Relaxed structures: Im-3 IrAs3(100) on Fm-3m NaCl(100)

1 cell of IrAs3(100) on 5 of NaCl(100), with [010] along [01-3]; the film is strained by +3.4% and +3.4% in the plane and −1.4% along its normal. The learned potential PET-MAD placed the film on the substrate, for up to three pairs of terminations. DFT then relaxed up to 6 Å on each side of the interface, with the rest of the substrate held and the rest of the film rigid, and the same atoms of each slab alone.

The interface (72 As, 35 Cl, 24 Ir and 35 Na atoms), relaxed in r2SCAN+rVV10:
166
Lattice="3.9255 7.8509 0 -7.8509 3.9255 0 0 0 57.6" pbc="T T F"
Cl -1.96 1.96 6.508
Cl -5.885 5.886 6.508
Cl -1.96 5.886 6.508
Cl 1.966 5.886 6.508
Cl -1.96 9.811 6.508
Na -7.848 3.925 6.614
Na -3.922 3.925 6.614
Na 0.003 3.924 6.614
Na -3.922 7.85 6.614
Na 0.003 7.85 6.614
Na -1.952 1.968 9.322
Na -5.877 5.893 9.322
Na -1.952 5.893 9.322
Na 1.974 5.893 9.322
Na -1.952 9.819 9.322
Cl -7.848 3.925 9.353
Cl -3.923 3.925 9.353
Cl 0.002 3.925 9.353
Cl -3.923 7.85 9.353
Cl 0.003 7.85 9.353
Na 0 0 12.12
Cl -1.963 1.963 12.12
Na -3.926 3.925 12.12
Na 0 3.925 12.12
Cl -5.888 5.888 12.12
Cl -1.963 5.888 12.12
Cl 1.963 5.888 12.12
Na -3.925 7.851 12.12
Na 0 7.851 12.12
Cl -1.963 9.814 12.12
Cl 0 0 14.896
Na -1.963 1.963 14.896
Cl -3.926 3.925 14.896
Cl 0 3.925 14.896
Na -5.888 5.888 14.896
Na -1.963 5.888 14.896
Na 1.963 5.888 14.896
Cl -3.925 7.851 14.896
Cl 0 7.851 14.896
Na -1.963 9.814 14.896
Na 0 0 17.672
Cl -1.963 1.963 17.672
Na -3.926 3.925 17.672
Na 0 3.925 17.672
Cl -5.888 5.888 17.672
Cl -1.963 5.888 17.672
Cl 1.963 5.888 17.672
Na -3.925 7.851 17.672
Na 0 7.851 17.672
Cl -1.963 9.814 17.672
Cl -3.935 3.932 20.444
Na -1.968 5.893 20.444
Cl 0.005 7.866 20.424
Na -1.979 9.83 20.446
Cl -0.014 0.023 20.468
Na -1.962 1.988 20.494
Cl 0.006 3.934 20.475
Na -5.893 5.897 20.504
Na 1.966 5.896 20.491
Cl -3.934 7.861 20.455
Na 0.009 7.862 23.116
Na -0.015 0.038 23.241
Na -3.932 3.957 23.198
Cl -1.991 5.887 23.189
Na -3.944 7.862 23.219
Cl -1.963 9.882 23.216
Na 0 3.963 23.258
Cl 1.978 5.914 23.333
Cl -1.976 1.992 23.359
Cl -5.903 5.908 23.362
As -0.586 7.391 26.085
As -2.671 8.365 26.09
As -1.242 1.519 27.309
As -6.926 4.364 27.25
As 1.263 3.85 27.562
As 2.311 5.945 27.755
Ir -3.133 9.814 28.043
Ir -1.11 3.864 28.124
Ir -5.148 5.878 28.119
Ir 0.83 7.844 28.052
As -3.533 4.062 28.771
As -0.98 6.287 28.81
As -3.283 7.429 28.805
As -0.731 9.669 28.786
As -0.694 2.739 30.143
As -6.287 5.528 30.138
As 2.081 8.261 30.133
As -3.53 11.061 30.126
As -0.931 6.31 31.323
As -3.286 7.488 31.322
As -3.509 4.101 31.389
As -0.72 9.682 31.397
Ir -1.127 3.957 32.201
Ir -5.054 5.918 32.201
Ir 0.835 7.884 32.202
Ir -3.09 9.844 32.2
As 1.25 3.796 32.992
As 2.382 6.078 32.992
As -1.338 1.608 33.056
As -6.804 4.341 33.057
As -1.569 5.161 34.295
As -3.825 6.272 34.295
As -0.397 7.527 34.295
As -2.653 8.641 34.296
As -1.339 1.608 35.533
As -6.805 4.342 35.534
As 1.249 3.798 35.597
As 2.384 6.077 35.598
Ir -1.127 3.956 36.388
Ir -5.053 5.921 36.389
Ir 0.835 7.88 36.388
Ir -3.089 9.845 36.388
As -3.506 4.115 37.18
As -0.916 6.303 37.244
As -3.301 7.496 37.244
As -0.713 9.685 37.179
As -0.69 2.753 38.483
As -6.285 5.564 38.483
As 2.063 8.235 38.483
As -3.532 11.049 38.483
As -0.917 6.305 39.721
As -3.302 7.497 39.72
As -3.504 4.114 39.785
As -0.713 9.686 39.784
Ir -1.127 3.957 40.575
Ir -5.054 5.918 40.576
Ir 0.835 7.884 40.577
Ir -3.09 9.844 40.575
As -1.338 1.608 41.431
As 1.25 3.796 41.367
As -6.804 4.341 41.432
As 2.382 6.078 41.367
As -1.569 5.161 42.67
As -3.825 6.272 42.67
As -0.397 7.527 42.67
As -2.653 8.641 42.671
As -1.339 1.608 43.908
As -6.805 4.342 43.908
As 1.249 3.798 43.971
As 2.384 6.077 43.973
Ir -1.127 3.956 44.763
Ir -5.053 5.921 44.764
Ir 0.835 7.88 44.763
Ir -3.089 9.845 44.763
As -3.506 4.115 45.555
As -0.713 9.685 45.554
As -0.93 6.303 45.661
As -3.293 7.487 45.66
As -0.689 2.748 46.822
As -6.29 5.552 46.822
As 2.079 8.281 46.803
As -3.514 11.081 46.802
As -3.512 4.098 48.155
As -0.947 6.323 48.176
As -3.269 7.486 48.176
As -0.717 9.688 48.167
Ir 0.919 7.883 48.8
Ir -3.142 9.914 48.801
Ir -1.123 3.918 48.927
Ir -5.093 5.901 48.929
As 1.285 3.883 49.27
As 2.337 5.984 49.282
As -1.257 1.532 49.664
As -6.922 4.367 49.658
As -1.823 5.002 51.07
As -3.824 6.001 51.085

The strained slab of Im-3 IrAs3(100) alone (72 As and 24 Ir atoms), relaxed in r2SCAN+rVV10:
96
Lattice="3.9255 7.8509 0 -7.8509 3.9255 0 0 0 38.4" pbc="T T F"
As -0.478 7.666 6.64
As -2.491 8.668 6.641
As -1.254 1.52 8.019
As -6.946 4.364 8.028
As 1.256 3.832 8.293
As 2.303 5.928 8.472
Ir 0.824 7.828 8.763
Ir -3.141 9.811 8.761
Ir -1.119 3.84 8.857
Ir -5.164 5.862 8.857
As -3.544 4.046 9.5
As -0.986 6.28 9.498
As -3.294 7.434 9.497
As -0.743 9.65 9.516
As 2.053 8.23 10.847
As -3.558 11.036 10.847
As -0.721 2.705 10.866
As -6.313 5.501 10.866
As -0.95 6.287 12.012
As -3.31 7.467 12.012
As -3.529 4.077 12.11
As -0.74 9.658 12.119
Ir -1.149 3.931 12.915
Ir -5.076 5.891 12.916
Ir 0.813 7.857 12.917
Ir -3.112 9.817 12.915
As 1.228 3.77 13.707
As 2.36 6.052 13.707
As -1.36 1.581 13.771
As -6.827 4.314 13.772
As -1.591 5.135 15.01
As -3.847 6.246 15.01
As -0.419 7.5 15.01
As -2.675 8.615 15.011
As -1.362 1.582 16.248
As -6.828 4.316 16.248
As 1.227 3.771 16.311
As 2.362 6.05 16.313
Ir -1.149 3.929 17.103
Ir -5.075 5.894 17.104
Ir 0.813 7.854 17.103
Ir -3.112 9.819 17.103
As -3.528 4.089 17.895
As -0.735 9.658 17.894
As -0.938 6.277 17.959
As -3.323 7.47 17.959
As -0.712 2.726 19.198
As -6.308 5.538 19.198
As 2.041 8.209 19.198
As -3.554 11.023 19.197
As -0.939 6.278 20.436
As -3.324 7.47 20.435
As -3.526 4.087 20.5
As -0.736 9.659 20.499
Ir -1.149 3.931 21.29
Ir -5.076 5.891 21.291
Ir 0.813 7.857 21.292
Ir -3.112 9.817 21.29
As -1.36 1.581 22.146
As 1.228 3.77 22.082
As -6.827 4.314 22.147
As 2.36 6.052 22.082
As -1.591 5.135 23.385
As -3.847 6.246 23.385
As -0.419 7.5 23.385
As -2.675 8.615 23.385
As -1.362 1.582 24.623
As -6.828 4.316 24.623
As 1.227 3.771 24.686
As 2.362 6.05 24.688
Ir -1.149 3.929 25.477
Ir -5.075 5.894 25.479
Ir 0.813 7.854 25.478
Ir -3.112 9.819 25.478
As -3.528 4.089 26.27
As -0.735 9.658 26.269
As -0.952 6.277 26.376
As -3.315 7.461 26.375
As -0.711 2.721 27.537
As -6.312 5.526 27.537
As 2.057 8.254 27.517
As -3.537 11.055 27.517
As -3.535 4.072 28.87
As -0.969 6.297 28.89
As -3.291 7.459 28.891
As -0.739 9.661 28.882
Ir 0.897 7.856 29.515
Ir -3.164 9.888 29.516
Ir -1.146 3.891 29.642
Ir -5.115 5.874 29.644
As 1.263 3.856 29.984
As 2.315 5.957 29.996
As -1.279 1.506 30.378
As -6.944 4.341 30.373
As -1.845 4.975 31.785
As -3.846 5.975 31.8
